Relaxed structures from a DFT study of interstitial O in amorphous In-Zn oxide (In:Zn = 2:1)

They can include metastable forms and reference structures, such as a clean host or a free molecule. Learned potentials proposed many of the starting structures, and made any amorphous part.

A periodic cell (In48O97Zn24, charge -2), relaxed in HSE06:
169
Lattice="13.0295 0 0 0 13.0295 0 0 0 13.0295" pbc="T T T"
In 8.947 6.291 0.125
O 0.201 2.237 0.172
O 0.341 11.785 0.24
O 10.931 5.333 0.275
O 9.377 2.726 0.408
O 0.427 6.578 0.524
O 6.814 6.303 0.605
In 2.163 2.194 0.734
Zn 1.812 5.229 0.713
O 10.093 7.924 0.813
O 3.293 6.56 0.914
O 4.261 1.932 0.996
O 8.109 9.753 1.021
Zn 2.076 11.862 1.096
In 12.333 0.563 1.169
In 8.018 1.327 1.159
O 5.295 10.197 1.19
Zn 4.826 0.037 1.298
In 1.765 8.204 1.335
In 6.466 8.37 1.304
In 12.215 10.408 1.28
In 6.969 4.422 1.561
O 6.794 12.588 1.645
In 10.692 3.762 1.651
In 11.706 6.811 1.715
O 10.973 12.043 1.716
O 1.489 0.572 1.927
O 2.328 3.906 1.986
O 12.83 8.574 2.056
O 8.888 5.086 2.163
O 2.291 10.22 2.257
O 6.71 2.465 2.425
O 11.483 2.024 2.47
Zn 9.27 9.032 2.516
Zn 4.673 2.859 2.639
O 5.352 4.765 2.88
O 11.829 5.029 2.882
In 3.931 6.378 2.857
O 7.779 7.864 3.04
In 4.335 10.374 3.033
O 4.166 12.479 2.981
O 8.777 0.651 3.129
O 5.041 8.131 3.099
O 2.074 7.252 3.288
O 10.543 7.71 3.419
Zn 2.612 0.444 3.544
O 12.435 10.62 3.508
In 7.663 11.821 3.469
Zn 10.854 11.724 3.642
Zn 2.287 3.828 3.907
In 9.017 6.292 3.913
O 3.378 2.235 3.984
O 9.266 10.547 3.954
Zn 1.334 10.727 3.975
In 10.453 1.687 4.21
O 6.224 10.459 4.211
In 12.247 8.665 4.269
In 7.306 1.836 4.361
O 8.908 3.051 4.603
O 3.575 5.432 4.732
In 6.491 8.35 4.662
O 1.472 12.515 4.796
In 12.136 4.76 4.895
O 3.611 10.604 5.024
O 11.25 13.015 5.046
In 5.573 4.944 5.095
O 7.174 6.243 5.099
In 1.732 6.519 5.202
O 12.703 6.784 5.242
O 7.011 12.965 5.191
O 5.859 2.93 5.414
O 1.223 4.393 5.42
O 1.007 9.299 5.372
O 11.452 2.974 5.586
O 10.194 5.641 5.565
Zn 5.31 11.743 5.574
Zn 0.022 0.427 5.667
Zn 4.188 1.895 5.68
Zn 9.343 9.78 5.89
O 11.177 9.116 6.089
O 4.148 0.112 6.313
O 7.807 8.575 6.294
In 3.054 9.144 6.304
Zn 2.566 12.102 6.355
In 9.598 3.732 6.462
O 4.995 8.319 6.649
O 1.042 1.653 6.784
In 11.303 7.052 6.996
O 2.374 7.298 7.032
Zn 10.697 12.53 7.017
O 9.406 0.979 7.142
O 7.767 4.291 7.189
O 5.474 5.448 7.202
In 12.981 10.042 7.173
In 1.94 3.506 7.326
In 7.588 6.356 7.303
O 9.212 11.193 7.271
O 12.61 12.135 7.325
In 7.659 12.798 7.285
Zn 6.465 9.456 7.414
O 3.902 2.732 7.474
O 2.074 10.549 7.482
O 5.973 11.345 7.469
In 6.01 3.356 7.741
O 12.677 5.445 7.756
O 6.399 1.309 7.98
O 9.493 6.831 8.019
In 4.142 6.698 8.111
Zn 4.38 0.785 8.195
O 12.65 8.238 8.166
O 10.216 3.7 8.392
Zn 1.011 6.653 8.517
In 0.665 0.68 8.6
O 2.685 5.187 8.651
Zn 10.014 1.786 8.766
O 2.634 12.997 8.832
In 12.149 3.83 8.925
O 11.943 1.637 9.238
O 7.119 9.596 9.241
O 1.147 3.067 9.277
In 9.118 10.697 9.396
Zn 2.143 10.933 9.358
O 7.013 6.501 9.538
O 7.74 12.419 9.48
In 5.772 11.386 9.656
O 6.181 3.227 9.839
O 4.264 7.828 9.829
O 0.351 10.409 9.883
O 10.72 12.03 9.906
O 10.155 9.019 10.037
In 9.354 6.904 10.051
O 5.077 0.34 10.158
In 6.964 1.316 10.178
In 12.319 8.605 10.278
O 9.026 1.893 10.441
O 1.007 7.247 10.384
O 3.705 10.931 10.406
In 2.668 4.087 10.466
In 6.367 8.271 10.646
O 0.878 0.238 10.779
O 11.329 6.795 10.772
In 6.699 4.837 10.948
Zn 2.647 8.021 10.898
In 3.113 0.145 10.976
O 11.659 3.776 11.019
In 9.544 0.028 11.33
In 12.649 1.912 11.272
In 12.421 11.696 11.258
O 4.504 4.893 11.441
O 8.755 5.128 11.35
O 6.065 10.549 11.543
O 3.126 2.257 11.6
Zn 9.7 3.414 11.558
O 8.286 7.821 11.671
O 8.899 11.084 11.726
In 12.572 5.587 11.848
O 1.381 4.596 11.952
O 11.38 0.451 12.2
O 7.639 0.436 12.294
In 9.705 9.284 12.266
O 11.748 9.833 12.259
Zn 4.808 2.951 12.374
O 5.325 8.15 12.434
In 4.173 10.182 12.415
O 2.458 9.014 12.54
Zn 4.651 6.388 12.609
O 6.577 3.553 12.72
O 3.573 12.279 12.899
In 7.238 11.364 13.009
